Relaxed structures from a DFT study of interstitial H near the interface of amorphous Al2O3 on amorphous In3GaZn2O8

They can include metastable forms and reference structures, such as a clean host or a free molecule. Learned potentials proposed many of the starting structures, and made any amorphous part.

A periodic cell (Al52Ga10HIn30O158Zn20, charge +1), relaxed in r2SCAN:
271
Lattice="11 0 0 0 11 0 0 0 26.1985" pbc="T T T"
O 0.322 10.09 0.199
O 7.521 9.449 0.273
In 8.261 3.518 0.377
In 2.52 3.741 0.614
O 5.511 7.166 0.638
Zn 3.556 0.362 0.749
Zn 6.898 0.211 0.776
Ga 5.718 5.26 1.044
In 3.417 7.491 0.977
O 9.159 5.201 1.066
O 1.311 7.743 1.126
In 9.382 9.104 1.111
O 5.968 3.217 1.169
O 3.825 5.231 1.442
In 0.048 6.052 1.405
Zn 0.045 2.394 1.614
O 9.178 2.239 1.708
O 3.275 9.685 1.713
O 3.313 2.047 1.912
Zn 1.339 9.748 1.941
O 1.046 3.953 2.256
O 5.861 0.035 2.446
O 9.482 7.474 2.443
O 0.886 0.796 2.571
O 8.884 10.502 2.61
In 5.392 2.045 2.772
O 6.425 5.74 2.804
Zn 8.403 5.74 2.772
H 4.958 7.054 2.828
O 4.056 7.376 3.045
Zn 4.072 4.884 3.354
Ga 10.364 0.081 3.536
Ga 2.359 1.571 3.476
Zn 8.898 2.711 3.542
In 4.357 9.582 3.526
O 0.663 6.51 3.601
O 0.293 9.434 3.637
O 7.205 1.911 3.941
O 9.446 4.501 4.036
Ga 10.272 7.723 4.138
O 4.772 3.377 4.207
O 6.175 8.889 4.223
In 7.324 10.661 4.195
O 3.545 0.392 4.299
In 0.666 4.427 4.285
Zn 2.388 7.074 4.373
O 10.073 1.493 4.624
O 2.768 5.246 4.766
In 6.538 6.897 4.76
O 1.794 2.604 4.894
O 8.631 7.119 5.058
O 3.021 8.692 5.154
Zn 1.261 9.489 5.369
In 6.345 2.828 5.641
O 8.892 10.142 5.613
O 6.907 4.971 5.73
O 10.931 8.085 5.903
O 6.346 0.473 5.987
Zn 4.311 0.532 6.079
In 9.033 4.92 6.115
In 3.107 3.925 6.285
O 0.223 4.85 6.282
O 5.122 6.858 6.292
In 9.22 1.019 6.511
Zn 1.198 1.595 6.525
O 4.523 2.407 6.633
O 8.155 2.914 6.76
In 8.973 8.394 6.906
O 1.199 10.658 6.855
Zn 0.443 6.56 7.094
In 3.928 8.258 7.135
Zn 5.87 5.42 7.356
O 10.636 2.068 7.488
O 4.313 10.293 7.605
O 9.435 6.369 7.675
O 2.14 2.803 7.774
O 1.851 7.756 7.856
O 7.184 8.688 7.95
In 6.467 10.728 8
O 4.163 4.715 8.112
Ga 0.975 9.461 8.213
O 8.399 0.518 8.406
In 4.021 2.522 8.729
O 10.222 9.09 8.754
O 5.972 1.684 8.914
In 7.798 2.747 8.871
O 6.848 4.794 8.942
In 0.396 2.988 9.148
O 4.406 8.023 9.245
Zn 8.666 5.567 9.28
O 9.454 3.817 9.732
Zn 2.313 7.494 9.824
O 1.845 9.623 9.838
In 6.588 8.138 9.902
In 3.989 10.091 9.881
O 3.288 1.05 10.018
In 4.833 5.188 10.093
In 9.254 0.069 10.237
O 6.122 10.186 10.163
Ga 10.187 8.026 10.332
O 10.888 1.281 10.351
O 1.856 3.726 10.41
O 8.527 7.184 10.403
O 0.557 6.877 10.6
Zn 1.528 0.399 10.682
O 4.648 3.228 10.732
Zn 5.962 1.607 10.928
O 7.957 1.662 10.897
O 3.224 6.304 11.072
O 6.034 6.492 11.165
O 9.871 9.489 11.507
Ga 3.015 2.737 11.591
In 9.209 2.959 11.897
In 1.441 5.3 11.86
O 3.74 9.534 12.007
Zn 7.88 6.391 12.152
O 2.103 1.284 12.329
In 4.504 7.48 12.313
O 10.84 4.005 12.434
O 7.942 4.537 12.606
O 5.294 1.231 12.688
O 6.256 8.583 12.677
Zn 5.505 10.348 12.82
O 2.91 4.076 12.856
O 10.001 1.378 13.278
Ga 9.919 8.958 13.299
O 8.701 7.562 13.497
Ga 0.82 1.436 13.596
In 2.451 9.474 13.641
O 0.621 8.375 13.716
O 0.914 5.661 14.029
O 3.393 7.541 14.004
Ga 5.882 2.056 14.199
O 5.671 3.901 14.245
Al 10.949 4.228 14.164
Al 7.511 4.22 14.29
O 7.698 2.414 14.445
Zn 3.835 4.486 14.385
In 7.133 8.516 14.583
O 1.292 10.946 14.57
O 0.91 2.873 14.734
O 6.339 10.464 14.672
O 9.389 9.918 14.814
Al 0.741 7.097 14.945
O 9.432 4.496 15.044
In 9.132 1.074 15.208
O 7.264 5.713 15.352
O 3.056 9.404 15.717
O 5.231 1.585 15.923
O 4.03 5.783 15.899
O 10.197 7.262 15.853
Al 3.626 7.652 15.85
O 5.604 7.698 15.934
Al 8.954 5.984 15.955
O 1.906 6.91 16.224
Al 6.126 0.076 16.287
O 2.987 3.54 16.274
Al 9.75 8.965 16.31
Al 1.803 10.536 16.263
Al 5.748 5.87 16.387
Al 1.206 2.652 16.496
O 8.065 8.467 16.625
O 10.367 2.068 16.691
Al 2.353 5.21 16.682
O 7.81 0.404 16.788
O 2.04 1.155 16.872
Al 4.518 2.884 16.947
O 0.266 9.736 16.933
O 0.621 4.332 17.024
O 5.711 4.198 17.218
Al 9.752 3.6 17.374
O 5.476 9.866 17.393
O 8.866 5.185 17.537
Al 6.513 8.294 17.485
O 8.013 2.906 17.809
O 3.834 7.772 17.858
O 6.59 6.431 17.963
Al 7.238 4.476 18.109
O 2.561 10.278 18.219
Al 7.887 1.252 18.333
Al 4.059 9.428 18.331
O 4.175 2.055 18.445
O 2.519 5.323 18.437
Al 2.514 1.157 18.703
Al 0.803 9.646 18.67
O 1.4 2.598 18.798
Al 2.674 6.986 18.93
Al 1.077 4.398 19.069
O 6.437 0.646 19.165
O 10.166 3.521 19.175
O 1.295 8.027 19.161
O 6.79 8.582 19.245
O 10.114 9.123 19.267
O 9.29 0.915 19.364
Al 10.85 1.881 19.524
O 0.01 5.781 19.45
O 0.749 0.235 19.556
Al 7.179 6.85 19.682
O 7.46 4.771 19.868
Al 9.399 5.067 19.946
Al 10.626 7.469 19.899
Al 5.033 1.589 19.957
O 8.888 6.84 20.029
O 4.496 9.409 20.129
Al 6.34 10.048 20.271
Al 9.432 10.382 20.254
O 3.314 0.923 20.401
O 3.397 6.815 20.53
O 1.809 4.344 20.89
O 5.897 6.442 20.866
O 5.855 2.889 20.959
O 7.925 10.247 21.07
O 0.394 1.938 21.271
Al 6.096 4.689 21.301
Al 4.783 7.817 21.262
O 5.53 0.415 21.391
Al 0.901 0.225 21.451
Al 3.749 10.52 21.475
O 9.785 4.669 21.638
Al 2.902 5.538 21.63
O 0.099 7.468 21.618
O 2.03 9.866 21.552
O 10.359 10.439 21.734
O 6.108 8.828 21.982
Al 1.335 3.131 22.074
O 4.323 4.628 22.219
Al 6.444 1.741 22.278
Al 1.645 8.189 22.375
Al 0.065 5.793 22.519
O 3.579 8.307 22.551
Al 7.504 9.597 22.649
O 8.111 2.299 22.686
O 7.132 4.872 22.824
O 1.845 6.344 22.793
O 2.723 2.438 22.996
Al 8.758 4.08 22.957
O 0.612 4.08 23.324
O 3.935 10.934 23.299
O 0.958 0.446 23.438
Al 10.386 10.02 23.423
Al 4.094 3.432 23.507
O 8.915 8.918 23.479
O 7.002 0.101 23.596
O 5.536 2.408 23.69
O 9.81 5.925 23.794
O 0.669 8.827 23.85
Al 2.598 0.883 23.864
O 4.945 6.464 24.132
Al 8.433 1.443 24.238
Al 6.49 5.767 24.229
Al 4.093 7.944 24.17
Al 5.364 10.823 24.349
Al 9.191 7.401 24.425
O 9.771 0.33 24.571
O 9.288 3.396 24.594
O 5.327 9.118 24.831
Al 0.015 3.888 24.942
O 7.497 7.109 24.854
Al 0.476 0.634 25.34
O 3.967 3.42 25.3
O 2.741 8.098 25.281
O 2.301 0.662 25.547
Al 5.65 2.618 25.592
O 6.532 4.599 25.569
Al 0.943 8.442 25.603
O 7.411 1.792 25.664
O 5.151 0.78 25.843
O 0.414 2.364 25.847
O 10.198 7.786 25.824
Al 6.487 8.206 25.823
O 0.96 4.981 25.972

A periodic cell (Al52Ga10HIn30O158Zn20, charge +1), relaxed in r2SCAN:
271
Lattice="11 0 0 0 11 0 0 0 26.1985" pbc="T T T"
O 0.314 10.073 0.198
In 8.222 3.571 0.271
O 7.611 9.592 0.277
Zn 3.511 0.342 0.714
In 2.574 3.759 0.65
O 5.585 7.291 0.686
Zn 7.8 0.534 1.049
Ga 5.759 5.375 1.029
O 5.988 3.196 1.076
O 9.328 5.029 1.127
In 3.49 7.491 1.097
In 9.43 9.024 1.07
O 1.331 7.768 1.163
O 3.884 5.253 1.401
In 0.111 6.043 1.399
O 9.039 2.107 1.613
Zn 10.968 2.375 1.601
H 5.704 10.537 1.676
O 3.338 9.707 1.779
O 3.317 2.007 1.908
Zn 1.357 9.726 1.937
O 6.141 0.2 2.225
O 1.049 3.849 2.269
O 9.437 7.438 2.405
O 0.872 0.756 2.571
O 8.89 10.498 2.572
In 5.335 2.167 2.716
Zn 8.468 5.65 2.744
O 6.532 5.642 2.757
O 3.855 7.239 3.186
Zn 4.13 5.179 3.413
Ga 10.367 0.039 3.547
Ga 2.364 1.516 3.468
Zn 8.82 2.658 3.491
O 0.539 6.43 3.588
O 0.258 9.385 3.636
In 4.14 9.331 3.717
O 7.107 1.871 3.901
O 9.414 4.4 4.03
Ga 10.182 7.67 4.123
O 6.12 8.932 4.088
O 3.647 0.361 4.236
O 4.742 3.515 4.167
In 7.3 10.637 4.246
In 0.636 4.347 4.296
Zn 2.243 7.045 4.332
O 9.988 1.467 4.581
In 6.442 6.884 4.568
O 2.649 5.219 4.8
O 1.783 2.51 4.9
O 8.533 7.118 5.009
O 2.861 8.645 5.294
Zn 1.106 9.451 5.428
In 6.305 2.863 5.602
O 8.893 10.117 5.598
O 6.863 4.974 5.674
O 10.844 8.014 5.894
O 6.364 0.447 6.006
Zn 4.333 0.488 6.059
In 8.972 4.902 6.09
In 3.114 3.886 6.236
O 5.16 6.932 6.238
O 0.132 4.816 6.276
In 9.199 1.011 6.51
Zn 1.199 1.562 6.561
O 4.514 2.366 6.595
O 8.107 2.898 6.733
In 8.902 8.347 6.893
O 1.096 10.637 6.892
Zn 0.397 6.513 7.097
In 3.882 8.205 7.175
Zn 5.866 5.467 7.302
O 10.612 2.091 7.456
O 4.299 10.261 7.594
O 9.37 6.35 7.659
O 2.134 2.805 7.764
O 1.782 7.718 7.891
O 7.167 8.69 7.989
In 6.448 10.717 8.023
O 4.165 4.719 8.053
Ga 0.925 9.43 8.25
O 8.384 0.52 8.403
In 4.011 2.516 8.704
O 10.172 9.071 8.774
O 5.953 1.679 8.909
In 7.774 2.748 8.854
O 6.817 4.798 8.902
In 0.37 2.998 9.128
Zn 8.626 5.561 9.277
O 4.387 7.999 9.256
O 9.427 3.814 9.726
Zn 2.259 7.483 9.852
In 6.572 8.138 9.941
O 1.82 9.609 9.856
In 3.963 10.078 9.876
O 3.27 1.036 9.982
In 4.805 5.198 10.044
In 9.239 0.066 10.234
O 6.092 10.186 10.178
O 10.874 1.278 10.32
O 1.82 3.737 10.402
O 8.496 7.165 10.416
Ga 10.146 8.018 10.353
O 0.513 6.871 10.634
Zn 1.517 0.412 10.666
O 4.618 3.236 10.701
Zn 5.941 1.613 10.921
O 7.939 1.66 10.89
O 3.197 6.293 11.064
O 6.01 6.463 11.163
O 9.838 9.488 11.516
Ga 2.993 2.761 11.575
In 9.192 2.951 11.9
In 1.413 5.298 11.873
O 3.736 9.518 11.999
Zn 7.862 6.379 12.165
O 2.096 1.299 12.307
In 4.49 7.455 12.309
O 10.821 3.994 12.45
O 7.938 4.53 12.623
O 5.29 1.223 12.679
O 6.252 8.564 12.656
Zn 5.504 10.336 12.799
O 2.902 4.085 12.852
O 10.003 1.368 13.27
Ga 9.913 8.955 13.306
O 8.696 7.555 13.502
Ga 0.823 1.438 13.588
In 2.449 9.46 13.631
O 0.616 8.369 13.714
O 0.898 5.656 14.035
O 3.387 7.527 13.999
Ga 5.882 2.043 14.191
Al 10.94 4.219 14.182
O 5.666 3.887 14.251
Al 7.503 4.21 14.304
O 7.699 2.403 14.437
Zn 3.83 4.474 14.388
In 7.124 8.51 14.575
O 1.303 10.945 14.552
O 0.911 2.866 14.736
O 6.334 10.456 14.66
O 9.39 9.918 14.817
Al 0.739 7.095 14.948
O 9.429 4.481 15.08
In 9.141 1.073 15.205
O 7.262 5.707 15.356
O 3.065 9.4 15.701
Al 3.629 7.65 15.847
O 5.235 1.579 15.917
O 4.031 5.782 15.897
O 10.198 7.261 15.857
O 5.605 7.696 15.929
Al 8.947 5.992 15.965
O 1.91 6.912 16.221
Al 1.815 10.535 16.246
Al 6.13 0.071 16.279
O 2.993 3.541 16.268
Al 9.752 8.964 16.312
Al 5.747 5.869 16.392
Al 1.213 2.653 16.502
O 8.066 8.457 16.618
O 10.372 2.069 16.692
Al 2.355 5.211 16.681
O 7.814 0.403 16.779
O 2.049 1.152 16.857
Al 4.525 2.883 16.938
O 0.278 9.735 16.914
O 0.627 4.342 17.006
O 5.713 4.198 17.22
Al 9.756 3.614 17.353
O 5.484 9.864 17.389
Al 6.517 8.292 17.483
O 8.867 5.199 17.551
O 8.018 2.914 17.8
O 3.844 7.772 17.858
O 6.588 6.433 17.966
Al 7.239 4.48 18.116
O 2.578 10.277 18.204
Al 7.896 1.258 18.322
Al 4.072 9.426 18.336
O 4.18 2.052 18.434
O 2.526 5.326 18.436
Al 0.818 9.646 18.649
Al 2.519 1.155 18.689
O 1.41 2.607 18.768
Al 2.684 6.988 18.933
Al 1.081 4.404 19.068
O 1.305 8.032 19.148
O 6.447 0.654 19.157
O 10.178 3.529 19.157
O 6.801 8.588 19.24
O 10.125 9.127 19.241
O 9.304 0.919 19.346
O 0.018 5.79 19.441
O 0.772 0.245 19.522
Al 10.861 1.889 19.503
Al 7.187 6.855 19.686
Al 5.04 1.6 19.945
O 7.467 4.784 19.872
Al 9.408 5.075 19.934
Al 10.639 7.477 19.893
O 8.898 6.851 20.032
O 4.508 9.416 20.134
Al 9.445 10.386 20.233
Al 6.353 10.052 20.269
O 3.316 0.933 20.393
O 3.395 6.83 20.54
O 5.857 2.909 20.945
O 1.813 4.348 20.889
O 5.9 6.454 20.869
O 7.943 10.254 21.057
O 0.423 1.941 21.246
Al 6.098 4.707 21.319
Al 4.788 7.824 21.282
Al 0.937 0.228 21.41
O 5.541 0.432 21.379
O 2.059 9.861 21.536
Al 3.768 10.54 21.469
O 9.805 4.662 21.619
Al 2.909 5.539 21.633
O 0.128 7.477 21.606
O 10.395 10.442 21.695
O 6.127 8.839 21.973
Al 1.344 3.132 22.077
O 4.33 4.632 22.219
Al 6.444 1.77 22.257
Al 1.68 8.182 22.372
Al 0.077 5.794 22.502
O 3.596 8.288 22.59
Al 7.534 9.592 22.636
O 8.116 2.314 22.673
O 7.142 4.902 22.842
O 1.85 6.336 22.798
O 2.734 2.442 23.006
Al 8.776 4.116 22.959
O 0.619 4.079 23.33
O 3.947 10.931 23.284
O 0.963 0.442 23.414
O 8.975 8.942 23.438
Al 10.448 10.034 23.387
Al 4.108 3.446 23.52
O 7.021 0.095 23.576
O 5.55 2.415 23.684
O 9.79 5.948 23.739
Al 2.608 0.877 23.859
O 0.721 8.831 23.852
Al 8.392 1.372 24.177
Al 6.543 5.855 24.241
O 4.959 6.449 24.15
Al 4.122 7.935 24.217
Al 9.231 7.434 24.385
Al 5.378 10.818 24.351
O 9.774 0.323 24.544
O 9.308 3.461 24.584
O 7.529 7.234 24.834
O 5.362 9.126 24.825
Al 0.037 3.874 24.956
Al 0.454 0.627 25.327
O 3.986 3.408 25.306
O 2.795 8.091 25.358
O 2.258 0.653 25.535
O 7.421 1.791 25.605
Al 5.601 2.473 25.601
O 6.66 4.803 25.648
Al 1 8.426 25.605
O 5.048 0.764 25.792
O 10.264 7.726 25.794
O 0.351 2.336 25.862
Al 6.559 8.331 25.862
O 1.014 4.954 25.98

A periodic cell (Al52Ga10HIn30O158Zn20, charge +1), relaxed in r2SCAN:
271
Lattice="11 0 0 0 11 0 0 0 26.1985" pbc="T T T"
O 7.714 9.649 0.178
O 0.338 10.069 0.197
In 8.331 3.486 0.272
Zn 3.588 0.281 0.729
In 2.55 3.685 0.657
O 5.635 7.669 0.917
Zn 7.511 0.417 1.146
O 9.318 5.047 1.097
In 3.441 7.46 1.114
In 9.474 9.07 1.08
O 5.921 2.999 1.161
Ga 5.705 4.865 1.15
O 1.308 7.739 1.165
O 3.888 5.23 1.375
In 0.116 6.013 1.405
O 9.039 2.081 1.65
Zn 10.963 2.322 1.633
H 6.049 7.234 1.699
O 3.249 9.675 1.767
O 3.254 1.986 1.894
Zn 1.319 9.754 1.97
O 1.015 3.856 2.274
O 5.987 0.033 2.41
O 9.434 7.453 2.396
O 0.82 0.739 2.618
O 6.52 5.797 2.594
O 8.861 10.492 2.575
Zn 8.466 5.691 2.711
In 5.258 1.937 2.845
O 3.901 7.228 3.163
Zn 4.081 5.195 3.44
Ga 2.306 1.534 3.466
Zn 8.83 2.696 3.493
Ga 10.289 0.022 3.625
O 0.566 6.457 3.591
O 0.223 9.383 3.636
In 4.288 9.439 3.564
O 7.144 1.93 3.952
O 9.4 4.459 4.019
O 4.785 3.546 4.085
Ga 10.192 7.682 4.111
O 3.671 0.446 4.205
O 6.137 8.875 4.233
In 7.25 10.656 4.204
In 0.628 4.379 4.299
Zn 2.287 7.106 4.315
O 10.019 1.524 4.597
In 6.431 6.872 4.652
O 2.637 5.261 4.828
O 1.773 2.55 4.903
O 8.547 7.117 5.011
O 2.938 8.735 5.194
Zn 1.157 9.454 5.394
O 8.914 10.17 5.525
In 6.289 2.911 5.591
O 6.851 5.01 5.677
O 10.855 8.044 5.887
Zn 4.32 0.523 6.048
O 6.353 0.469 6.004
In 8.973 4.944 6.085
In 3.062 3.929 6.281
O 0.136 4.827 6.288
O 5.079 6.874 6.266
In 9.142 1.065 6.478
Zn 1.156 1.577 6.536
O 4.494 2.417 6.57
O 8.09 2.958 6.745
In 8.916 8.395 6.859
O 1.128 10.648 6.857
Zn 0.394 6.539 7.086
In 3.873 8.263 7.12
Zn 5.836 5.462 7.336
O 10.586 2.068 7.477
O 4.281 10.304 7.588
O 9.371 6.387 7.653
O 2.112 2.789 7.769
O 1.788 7.753 7.855
O 7.156 8.701 7.926
In 6.432 10.734 8.007
O 4.14 4.705 8.094
Ga 0.927 9.461 8.225
O 8.366 0.532 8.378
In 4.001 2.517 8.7
O 10.169 9.111 8.759
O 5.943 1.693 8.906
In 7.765 2.764 8.856
O 6.811 4.817 8.912
In 0.36 3.002 9.127
O 4.374 8.024 9.219
Zn 8.633 5.578 9.264
O 9.421 3.831 9.72
Zn 2.272 7.498 9.815
O 1.814 9.627 9.839
In 6.559 8.13 9.872
In 3.961 10.089 9.871
O 3.268 1.047 9.991
In 4.796 5.195 10.071
In 9.241 0.071 10.198
O 6.095 10.175 10.153
O 10.865 1.294 10.337
Ga 10.147 8.037 10.332
O 1.823 3.746 10.392
O 8.492 7.19 10.395
O 0.516 6.886 10.595
Zn 1.51 0.419 10.664
O 4.618 3.234 10.714
Zn 5.939 1.625 10.921
O 7.938 1.666 10.875
O 3.193 6.318 11.057
O 6.004 6.494 11.146
O 9.846 9.503 11.503
Ga 2.985 2.767 11.573
In 1.411 5.316 11.849
In 9.189 2.959 11.886
O 3.733 9.534 11.998
Zn 7.855 6.404 12.148
O 2.092 1.306 12.308
In 4.487 7.478 12.304
O 10.824 4.002 12.423
O 7.928 4.546 12.599
O 5.3 1.225 12.683
O 6.242 8.568 12.686
O 2.9 4.104 12.842
Zn 5.511 10.342 12.811
O 9.997 1.384 13.272
Ga 9.913 8.969 13.294
O 8.697 7.569 13.49
Ga 0.816 1.446 13.584
In 2.45 9.475 13.635
O 0.617 8.386 13.713
O 0.893 5.672 14.012
O 3.387 7.54 14.002
Ga 5.883 2.058 14.191
O 5.666 3.902 14.245
Al 10.938 4.233 14.151
Al 7.509 4.229 14.287
O 7.698 2.421 14.436
Zn 3.832 4.494 14.375
In 7.131 8.514 14.585
O 1.304 10.961 14.558
O 0.91 2.885 14.722
O 6.347 10.466 14.67
O 9.395 9.926 14.814
Al 0.739 7.103 14.939
O 9.425 4.504 15.033
In 9.133 1.081 15.201
O 7.264 5.72 15.354
O 3.059 9.407 15.712
Al 3.628 7.654 15.848
O 5.238 1.588 15.917
O 4.035 5.787 15.899
O 10.197 7.267 15.852
O 5.607 7.702 15.943
Al 8.957 5.985 15.955
O 1.907 6.908 16.215
Al 6.135 0.081 16.285
O 2.993 3.544 16.264
Al 9.756 8.97 16.309
Al 1.809 10.545 16.252
Al 5.753 5.874 16.392
Al 1.207 2.659 16.482
O 8.069 8.475 16.627
O 10.369 2.078 16.681
Al 2.357 5.212 16.682
O 7.819 0.415 16.786
O 2.042 1.163 16.866
Al 4.529 2.894 16.934
O 0.278 9.742 16.924
O 0.63 4.334 17.026
O 5.722 4.203 17.22
Al 9.763 3.603 17.388
O 5.488 9.874 17.398
O 8.876 5.19 17.54
Al 6.522 8.297 17.489
O 8.023 2.916 17.828
O 3.841 7.778 17.86
O 6.599 6.432 17.973
Al 7.245 4.487 18.124
O 2.577 10.29 18.215
Al 7.908 1.259 18.333
Al 4.069 9.433 18.333
O 4.188 2.065 18.433
O 2.532 5.324 18.437
Al 2.529 1.167 18.691
Al 0.819 9.647 18.66
O 1.413 2.598 18.803
Al 2.686 6.985 18.933
Al 1.097 4.396 19.081
O 6.454 0.662 19.164
O 10.183 3.522 19.184
O 1.309 8.029 19.152
O 6.797 8.583 19.248
O 10.13 9.12 19.251
O 9.312 0.919 19.363
Al 10.873 1.883 19.542
O 0.032 5.778 19.471
O 0.765 0.227 19.563
Al 7.195 6.852 19.693
Al 5.051 1.618 19.945
O 7.474 4.792 19.887
Al 10.647 7.473 19.904
Al 9.414 5.07 19.959
O 8.907 6.848 20.038
O 4.508 9.423 20.136
Al 9.469 10.384 20.245
Al 6.361 10.059 20.267
O 3.328 0.949 20.392
O 3.404 6.822 20.536
O 1.851 4.331 20.896
O 5.914 6.46 20.893
O 5.854 2.931 20.961
O 7.956 10.241 21.052
O 0.434 1.928 21.28
Al 4.789 7.83 21.269
O 5.554 0.446 21.381
Al 6.108 4.724 21.361
Al 0.943 0.208 21.456
Al 3.778 10.562 21.455
O 9.793 4.657 21.643
Al 2.919 5.542 21.646
O 0.131 7.475 21.62
O 2.087 9.843 21.554
O 10.399 10.416 21.725
O 6.12 8.847 21.969
Al 1.373 3.121 22.088
Al 6.45 1.784 22.259
O 4.349 4.673 22.282
Al 1.691 8.167 22.387
Al 0.072 5.79 22.517
O 3.619 8.2 22.619
Al 7.544 9.568 22.62
O 8.117 2.301 22.711
O 1.845 6.323 22.806
O 7.13 4.901 22.916
O 2.762 2.444 23.027
Al 8.779 4.112 22.994
O 0.636 4.075 23.329
O 3.955 10.905 23.269
O 1.002 0.437 23.423
Al 10.434 9.983 23.409
O 8.954 8.892 23.452
O 7.036 0.057 23.576
Al 4.126 3.45 23.556
O 5.556 2.398 23.688
O 9.785 5.936 23.755
Al 2.642 0.871 23.878
O 0.738 8.819 23.864
Al 8.376 1.295 24.19
Al 4.127 7.886 24.251
Al 5.386 10.776 24.32
Al 6.535 5.788 24.374
O 4.951 6.399 24.422
Al 9.214 7.4 24.43
O 9.798 0.297 24.534
O 9.347 3.463 24.596
O 5.386 9.084 24.794
O 7.527 7.173 24.948
Al 0.074 3.857 24.957
Al 0.488 0.614 25.322
O 4.021 3.38 25.341
O 2.806 8.086 25.386
O 2.297 0.645 25.552
O 7.427 1.76 25.623
Al 5.626 2.407 25.601
Al 1.001 8.418 25.623
O 6.654 4.66 25.733
O 5.074 0.709 25.763
O 10.267 7.735 25.799
O 0.376 2.322 25.878
Al 6.618 8.419 25.854
O 1.045 4.936 25.979
